Relaxed surfaces of LiAlF4 (P21/c)

Miller indices refer to the conventional cell with roughly a = 5.4 Å, b = 4.6 Å, c = 5.3 Å, beta = 113.1°. A slab's termination, or an adsorbate's site, needn't be the most stable one. Unless it was free, the lattice is the bulk crystal's, which may come from another functional.

A (100) slab (6 Al, 24 F and 6 Li atoms), relaxed in r2SCAN+rVV10:
36
Lattice="4.4612 0 0 0 5.2396 0 0 0 28.7206" pbc="T T F"
Li 0.134 5.166 7.365
F 0.709 1.544 7.874
F 1.467 4.187 7.89
F 3.434 0.162 8.833
F 3.274 2.816 8.864
Al 4.451 1.589 9.47
Al 2.232 4.151 9.464
F 1.21 0.339 10.074
F 1.02 2.956 10.106
F 3.66 1.565 11.032
F 3.02 4.197 11.033
Li 2.217 0.521 11.906
Li 4.446 3.141 11.924
F 1.422 2.096 12.802
F 0.789 4.716 12.802
F 3.219 0.683 13.727
F 3.454 3.302 13.728
Al 2.221 2.092 14.36
Al 4.451 4.715 14.36
F 0.988 0.885 14.994
F 1.223 3.505 14.993
F 3.02 2.091 15.919
F 3.653 4.711 15.919
Li 4.448 1.047 16.814
Li 2.216 3.666 16.796
F 1.429 0.003 17.689
F 0.79 2.61 17.688
F 3.44 1.229 18.647
F 3.251 3.851 18.615
Al 0.002 2.656 19.256
Al 2.22 5.218 19.251
F 1.204 1.405 19.888
F 1.044 3.991 19.857
F 2.939 0.024 20.847
F 3.697 2.62 20.83
Li 2.365 1.642 21.356

A (100) slab (10 Al, 40 F and 10 Li atoms), relaxed in r2SCAN+rVV10 with the first 22 atoms held:
60
Lattice="4.4612 0 0 0 5.2396 0 0 0 38.4944" pbc="T T F"
F 0.995 0.887 14.991
F 1.236 3.507 14.991
F 3.027 2.089 15.92
F 3.665 4.709 15.92
Li 0 1.045 16.804
Li 2.231 3.665 16.804
F 1.434 0.001 17.687
F 0.797 2.621 17.687
F 3.466 1.203 18.616
F 3.225 3.822 18.616
Al 0 2.616 19.247
Al 2.231 5.236 19.247
F 1.236 1.41 19.878
F 0.995 4.03 19.878
F 3.665 2.612 20.807
F 3.027 5.232 20.807
Li 2.231 1.568 21.691
Li 0 4.187 21.691
F 0.797 0.523 22.574
F 1.434 3.143 22.574
F 3.225 1.725 23.503
F 3.466 4.345 23.503
Li 0.141 5.16 7.372
F 0.723 1.537 7.878
F 1.474 4.182 7.896
F 3.439 0.167 8.834
F 3.294 2.823 8.865
Al 0.002 1.589 9.472
Al 2.244 4.151 9.468
F 1.215 0.333 10.078
F 1.038 2.949 10.111
F 3.668 1.569 11.032
F 3.034 4.201 11.034
Li 2.223 0.526 11.906
Li 4.46 3.139 11.926
F 1.434 2.097 12.801
F 0.799 4.717 12.802
F 3.228 0.682 13.728
F 3.467 3.3 13.728
Al 2.23 2.093 14.361
Al 4.46 4.714 14.36
Al 0 0.519 24.134
Al 2.23 3.138 24.134
F 0.997 1.93 24.766
F 1.236 4.552 24.766
F 3.664 0.515 25.693
F 3.03 3.135 25.692
Li 4.454 2.087 26.588
Li 2.23 4.714 26.569
F 1.437 1.043 27.463
F 0.804 3.651 27.46
F 3.445 2.279 28.416
F 3.269 4.903 28.384
Al 2.232 1.023 29.023
Al 0.013 3.701 29.027
F 1.063 5.029 29.629
F 1.208 2.445 29.66
F 2.954 1.075 30.617
F 3.704 3.671 30.599
Li 2.372 2.692 31.123
